Relaxed structures from a DFT study of an ordered monolayer of the phosphonic acid C8H19O3P (R-PO(OH)2 → RPO3* + H2, R = octyl) on bare Co(0001)

They can include metastable forms, forms that only their symmetry keeps from distorting, and reference structures, such as a clean host or a free molecule. Many lattices were held, and may come from another functional. Learned potentials proposed many of the starting structures, and made any amorphous part.

A slab (8 C, 16 Co, 17 H, 3 O and 1 P atoms, net moment 26.9 μB), relaxed in rev-vdW-DF2 with the first 8 atoms held:
45
Lattice="2.4633 4.2666 0 -4.9267 0 0 0 0 36" pbc="T T F"
Co -2.463 1.422 1
Co 0 1.422 1
Co -1.232 3.555 1
Co 1.232 3.555 1
Co -3.695 0.711 3.001
Co -1.232 0.711 3.001
Co -2.463 2.844 3.001
Co 0 2.844 3.001
Co -2.435 1.434 5.004
Co -0.003 1.427 5
Co -1.247 3.538 5.017
Co 1.233 3.531 5.065
Co -3.624 0.731 6.834
Co -1.202 0.682 6.948
Co -0.072 2.838 6.983
Co -2.503 2.875 7.235
O -3.041 1.401 8.644
O -0.344 0.123 8.714
O -0.289 2.673 8.998
P 0.446 1.356 9.288
C -4.226 1.066 11.043
H -3.774 0.058 11.093
H -2.41 2.237 11.065
H -0.284 1.014 11.54
C -3.308 2.103 11.696
H 1.111 3.086 11.718
H -2.409 0.695 13.064
C -2.899 1.688 13.109
H -1.065 2.834 13.165
H -3.803 1.545 13.733
C -1.962 2.677 13.796
H -2.457 3.666 13.865
H -1.03 1.238 15.114
C -1.53 2.224 15.189
H 0.3 3.376 15.271
H -2.428 2.056 15.815
C -0.6 3.208 15.895
H -1.1 4.193 15.97
H 0.334 1.768 17.208
C -0.174 2.747 17.289
H 1.658 3.924 17.411
H -1.075 2.57 17.904
C 0.74 3.744 17.995
H -2.226 0.45 18.126
H 1.042 3.387 18.993

A slab (8 C, 16 Co, 17 H, 3 O and 1 P atoms, net moment 27.1 μB), relaxed in rev-vdW-DF2 with the first 8 atoms held:
45
Lattice="2.4633 4.2666 0 -4.9267 0 0 0 0 36" pbc="T T F"
Co -2.463 1.422 1
Co 0 1.422 1
Co -1.232 3.555 1
Co 1.232 3.555 1
Co -3.695 0.711 3.001
Co -1.232 0.711 3.001
Co -2.463 2.844 3.001
Co 0 2.844 3.001
Co -2.464 1.386 5.035
Co 0.034 1.436 5.04
Co -1.258 3.575 5.032
Co 1.232 3.557 4.96
Co -1.128 0.684 6.91
Co -2.538 2.778 6.886
Co -0.025 2.947 6.898
Co -3.697 0.714 7.506
O -2.724 2.131 8.78
O -0.506 3.426 8.815
O -0.494 0.862 8.862
P -1.251 2.147 9.308
H -3.19 1.057 11.059
C -1.381 2.238 11.097
H -1.795 3.245 11.285
H -0.367 2.216 11.534
H -1.791 0.19 11.697
C -2.3 1.172 11.704
H -4.57 0.413 13.122
C -2.732 1.552 13.12
H -3.22 2.546 13.085
C -3.686 0.557 13.773
H -1.839 1.681 13.762
H -0.735 3.831 13.844
H 0.285 1.992 15.075
C -4.147 1.004 15.159
H 1.408 4.123 15.203
C -0.167 0.023 15.844
H -3.262 1.168 15.803
H -2.136 3.302 15.931
H -1.125 1.467 17.132
C -0.62 0.488 17.228
H 0.01 3.579 17.324
H 0.27 0.669 17.857
C 0.917 3.763 17.924
H 1.415 2.791 18.071
H 0.598 4.129 18.913

A slab (8 C, 16 Co, 17 H, 3 O and 1 P atoms, net moment 27.2 μB), relaxed in rev-vdW-DF2 with the first 8 atoms held:
45
Lattice="2.4633 4.2666 0 -4.9267 0 0 0 0 36" pbc="T T F"
Co -2.463 1.422 1
Co 0 1.422 1
Co -1.232 3.555 1
Co 1.232 3.555 1
Co -3.695 0.711 3.001
Co -1.232 0.711 3.001
Co -2.463 2.844 3.001
Co 0 2.844 3.001
Co -2.433 1.439 5.027
Co 0.001 1.422 4.987
Co 1.233 3.52 5.028
Co -1.261 3.569 5.033
Co -1.187 0.614 6.903
Co -3.626 0.801 6.9
Co -0.105 2.853 6.915
Co -2.457 2.85 7.535
O -0.72 0.13 8.823
O -3.439 1.441 8.821
O -0.749 2.693 8.877
P 0.012 1.413 9.331
C 0.089 1.308 11.126
H -3.041 2.506 11.218
H -4.408 0.308 11.321
H -0.943 1.299 11.519
H 0.431 3.364 11.737
C 0.948 2.388 11.793
C -3.655 2.028 13.245
H -3.166 1.034 13.262
H -1.827 3.177 13.363
H 0.331 1.909 13.819
C -2.752 3.033 13.956
H 1.679 4.023 13.99
H -1.884 1.605 15.325
C -2.377 2.596 15.372
H -0.545 3.74 15.502
H -3.299 2.443 15.966
C -1.462 3.576 16.102
H -4.421 0.298 16.166
H -0.568 2.128 17.432
C -1.072 3.11 17.506
H -1.699 0.007 17.679
H -1.989 2.935 18.098
C -0.169 4.098 18.24
H -3.131 0.807 18.363
H 0.105 3.733 19.242

A slab (8 C, 20 Co, 17 H, 3 O and 1 P atoms, net moment 33.1 μB), relaxed in rev-vdW-DF2 with the first 10 atoms held:
49
Lattice="-6.1583 -2.1333 0 0 -4.2666 0 0 0 36" pbc="T T F"
Co -3.695 -4.978 1
Co -4.927 -2.844 1
Co -2.463 -2.844 1
Co 0 -2.844 1
Co -1.232 -0.711 1
Co -4.927 -5.689 3.001
Co -3.695 -3.555 3.001
Co -1.232 -3.555 3.001
Co -2.463 -1.422 3.001
Co 0 -1.422 3.001
Co -3.698 -4.985 5.013
Co -2.45 -2.854 5.027
Co -4.937 -2.844 5.013
Co -1.22 -0.704 5.029
Co -0.004 -2.85 5.077
Co -3.698 -3.567 6.925
Co -2.455 -1.427 6.929
Co -4.872 -5.702 6.985
Co -6.155 -3.532 7.005
Co -1.279 -3.56 7.057
O -4.757 -5.654 8.88
O -6.086 -3.549 8.906
O -1.274 -3.509 8.994
P -6.076 -5.005 9.424
H -4.339 -3.449 10.998
H -3.728 -5.085 11.199
C -5.887 -4.955 11.215
H -6.025 -5.974 11.618
C -4.501 -4.385 11.564
H -0.543 -2.194 11.618
H -2.746 -2.649 12.766
H -2.146 -4.297 12.994
C -4.3 -4.123 13.054
C -2.905 -3.574 13.355
H -5.062 -3.405 13.417
H -4.462 -5.055 13.629
H -1.101 -1.822 14.542
H -0.513 -3.471 14.781
C -2.668 -3.284 14.836
C -1.272 -2.744 15.133
H -3.423 -2.557 15.193
H -2.835 -4.208 15.423
H -5.614 -3.105 16.314
H -5.022 -4.755 16.6
C -1.037 -2.442 16.614
C -5.797 -4.027 16.891
H -1.799 -1.719 16.96
H -1.201 -3.363 17.204
H -5.652 -3.79 17.957

A slab (8 C, 20 Co, 17 H, 3 O and 1 P atoms, net moment 33.2 μB), relaxed in rev-vdW-DF2 with the first 10 atoms held:
49
Lattice="-6.1583 -2.1333 0 0 -4.2666 0 0 0 36" pbc="T T F"
Co -3.695 -4.978 1
Co -4.927 -2.844 1
Co -2.463 -2.844 1
Co 0 -2.844 1
Co -1.232 -0.711 1
Co -4.927 -5.689 3.001
Co -3.695 -3.555 3.001
Co -1.232 -3.555 3.001
Co -2.463 -1.422 3.001
Co 0 -1.422 3.001
Co -3.69 -4.99 5.006
Co -4.939 -2.85 5.045
Co -2.464 -2.844 4.993
Co -6.14 -4.962 5.061
Co -1.209 -0.716 5.052
Co -3.695 -3.597 6.914
Co -1.29 -3.521 6.919
Co -2.473 -1.419 6.947
Co -4.879 -5.721 6.977
Co -0.003 -1.401 7.217
O -0.937 -2.561 8.58
O -5.393 -2.284 8.654
P -0.244 -3.587 9.631
H -4.699 -4.112 10.09
O -1.248 -4.443 10.308
C -5.307 -4.79 10.712
H -3.75 -2.022 10.895
H -5.968 -4.16 11.334
C -4.401 -5.693 11.561
H -2.969 -4.125 11.899
H -5.012 -2.14 12.142
C -3.517 -4.87 12.498
H -1.953 -2.086 12.535
H -4.152 -4.311 13.213
C -2.503 -1.456 13.259
H -0.936 -4.251 13.355
H -3.03 -2.157 13.935
C -1.504 -0.623 14.059
H -0.018 -2.187 14.24
H -2.048 -4.194 14.725
H -5.093 -2.143 14.889
C -0.533 -1.457 14.894
C -5.651 -2.746 15.629
H -1.103 -2.06 15.626
H -4.117 -4.288 15.847
H -0.012 -4.151 16.277
C -4.666 -3.56 16.468
H -3.923 -2.909 16.958
H -5.187 -4.127 17.257

A slab (8 C, 20 Co, 17 H, 3 O and 1 P atoms, net moment 33.1 μB), relaxed in rev-vdW-DF2 with the first 10 atoms held:
49
Lattice="-6.1583 -2.1333 0 0 -4.2666 0 0 0 36" pbc="T T F"
Co -3.695 -4.978 1
Co -4.927 -2.844 1
Co -2.463 -2.844 1
Co 0 -2.844 1
Co -1.232 -0.711 1
Co -4.927 -5.689 3.001
Co -3.695 -3.555 3.001
Co -1.232 -3.555 3.001
Co -2.463 -1.422 3.001
Co 0 -1.422 3.001
Co -6.143 -4.985 5.028
Co -4.912 -2.837 5.039
Co -2.475 -2.843 5.022
Co -1.234 -0.716 5.012
Co -3.699 -4.986 5.052
Co -1.235 -3.554 6.924
Co -6.148 -3.549 6.929
Co -4.973 -5.685 7.05
Co -3.692 -3.582 6.999
Co -2.409 -1.42 6.975
O -3.62 -3.565 8.893
O -2.289 -1.464 8.866
O -4.965 -5.74 8.984
P -3.608 -2.109 9.411
H -1.855 -3.653 10.993
C -3.418 -2.157 11.202
H -1.257 -2.011 11.182
H -3.566 -5.407 11.605
H -4.229 -2.793 11.603
C -2.026 -2.713 11.551
H -0.255 -0.153 12.783
H -5.834 -4.898 13
C -1.829 -2.962 13.045
H -2.588 -3.684 13.408
C -0.431 -3.492 13.362
H -2.008 -2.025 13.609
H -4.774 -3.078 14.583
H -4.208 -5.685 14.809
C -0.203 -3.765 14.847
H -0.953 -4.498 15.203
C -4.961 -2.152 15.162
H -0.387 -2.838 15.423
H -3.125 -3.878 16.397
C -4.737 -2.431 16.648
H -2.566 -2.212 16.655
H -5.489 -3.166 16.994
C -3.332 -2.948 16.952
H -4.928 -5.773 17.225
H -3.196 -3.16 18.024

A slab (8 C, 24 Co, 17 H, 3 O and 1 P atoms, net moment 39.9 μB), relaxed in rev-vdW-DF2 with the first 12 atoms held:
53
Lattice="-1.2317 6.3999 0 -4.9267 0 0 0 0 36" pbc="T T F"
Co -4.927 1.422 1
Co -2.463 1.422 1
Co -3.695 3.555 1
Co -1.232 3.555 1
Co -4.927 5.689 1
Co -2.463 5.689 1
Co -3.695 0.711 3.001
Co -1.232 0.711 3.001
Co -4.927 2.844 3.001
Co -2.463 2.844 3.001
Co -3.695 4.978 3.001
Co -1.232 4.978 3.001
Co -4.935 1.433 5.04
Co -2.457 1.412 5.013
Co -3.689 3.567 4.994
Co -1.212 3.574 5.05
Co -4.935 5.683 5.047
Co -2.443 5.699 5.063
Co -3.721 0.679 6.946
Co -2.466 2.821 6.887
Co -1.252 0.745 7.028
Co -4.853 2.861 6.975
Co -3.695 4.983 6.955
Co -1.271 4.993 7.099
O -2.054 1.821 8.59
O -1.838 4.388 8.926
O -4.703 2.865 8.982
P -1.269 2.996 9.34
H -1.748 0.562 10.677
C -1.594 2.687 11.082
H -2.661 2.937 11.222
H -0.24 1.025 11.47
C -1.329 1.22 11.458
H -1.004 3.396 11.689
H -3.523 5.185 12.242
C -1.957 0.842 12.8
H -3.025 1.135 12.788
C -3.093 5.745 13.096
H -2.028 5.443 13.151
H -1.492 1.425 13.619
H -4.228 3.298 13.796
H -4.863 5.682 14.333
C -3.81 5.341 14.384
H -2.732 3.493 14.716
C -3.783 3.838 14.656
H -3.36 5.878 15.241
H -4.849 1.348 15.402
C -4.518 3.44 15.937
H -5.577 3.75 15.856
C -4.436 1.943 16.234
H -3.389 1.626 16.374
H -4.099 4.011 16.786
H -4.993 1.678 17.146

A slab (8 C, 24 Co, 17 H, 3 O and 1 P atoms, net moment 40 μB), relaxed in rev-vdW-DF2 with the first 12 atoms held:
53
Lattice="-1.2317 6.3999 0 -4.9267 0 0 0 0 36" pbc="T T F"
Co -4.927 1.422 1
Co -2.463 1.422 1
Co -3.695 3.555 1
Co -1.232 3.555 1
Co -4.927 5.689 1
Co -2.463 5.689 1
Co -3.695 0.711 3.001
Co -1.232 0.711 3.001
Co -4.927 2.844 3.001
Co -2.463 2.844 3.001
Co -3.695 4.978 3.001
Co -1.232 4.978 3.001
Co -4.924 1.419 5.014
Co -3.676 3.566 5.009
Co -1.244 3.569 5.034
Co -4.925 5.698 5.047
Co -2.456 5.702 5.049
Co -2.451 1.427 5.056
Co -4.899 2.857 6.888
Co -3.683 0.726 6.98
Co -1.228 0.7 7.021
Co -2.486 2.858 7.004
Co -3.681 5.004 6.969
Co -1.209 4.975 7.015
O -5.148 1.551 8.631
O -5.183 4.131 8.639
O -2.412 2.806 9.038
P -0.899 2.831 9.285
H -3.822 0.49 11.012
C -5.431 2.875 11.03
H -4.401 3.265 11.1
H -1.336 0.859 11.241
H -1.174 3.645 11.449
C -0.64 1.533 11.772
C -4.225 0.834 11.985
H -3.501 1.573 12.377
H -3.743 5.072 12.364
H -1.336 5.315 12.568
H -1.097 1.723 12.76
C -5.563 6.071 12.968
C -4.224 5.419 13.3
H -2.505 3.294 13.668
H -3.547 6.184 13.722
H -4.797 0.034 13.906
H -5.013 3.482 13.873
C -4.334 4.253 14.283
C -2.987 3.615 14.611
H -2.319 4.38 15.045
H -3.735 1.635 15.14
H -4.808 4.607 15.22
C -3.092 2.425 15.562
H -2.104 1.981 15.767
H -3.529 2.727 16.528

A slab (8 C, 24 Co, 17 H, 3 O and 1 P atoms, net moment 39.3 μB), relaxed in rev-vdW-DF2 with the first 12 atoms held:
53
Lattice="-7.39 0 0 0 -4.2666 0 0 0 36" pbc="T T F"
Co -4.927 -2.844 1
Co -2.463 -2.844 1
Co 0 -2.844 1
Co -6.158 -0.711 1
Co -3.695 -0.711 1
Co -1.232 -0.711 1
Co -6.158 -3.555 3.001
Co -3.695 -3.555 3.001
Co -1.232 -3.555 3.001
Co -4.927 -1.422 3.001
Co -2.463 -1.422 3.001
Co 0 -1.422 3.001
Co -4.911 -2.859 5.032
Co -0.007 -2.858 5.01
Co -6.157 -0.724 5.02
Co -3.688 -0.708 5.035
Co -1.245 -0.718 5.014
Co -2.472 -2.858 5.074
Co -6.155 -3.562 6.937
Co -7.371 -1.441 6.932
Co -4.938 -1.431 6.944
Co -1.175 -3.577 6.972
Co -2.46 -1.404 6.992
Co -3.744 -3.565 7.075
O -1.027 -3.521 8.867
O -2.351 -1.415 8.884
O -3.694 -3.506 9.023
P -2.336 -2.863 9.424
H -0.548 -1.284 10.867
H -7.327 -2.922 11.059
C -2.087 -2.771 11.211
C -0.675 -2.207 11.463
H -2.876 -2.117 11.626
H -2.216 -3.775 11.653
H -6.198 -0.466 12.408
H -5.598 -2.114 12.6
C -0.334 -1.907 12.922
C -6.294 -1.371 13.04
H -1.047 -1.167 13.335
H -0.445 -2.822 13.537
H -4.34 -3.872 13.874
H -3.726 -1.251 14.076
C -5.846 -1.042 14.463
C -4.414 -0.503 14.519
H -6.535 -0.297 14.907
H -5.925 -1.947 15.096
H -2.423 -2.974 15.304
H -1.789 -0.346 15.581
C -2.511 -3.864 15.95
C -3.936 -0.151 15.928
H -4.63 -3.677 16.37
H -3.998 -1.048 16.571
H -2.2 -3.573 16.965
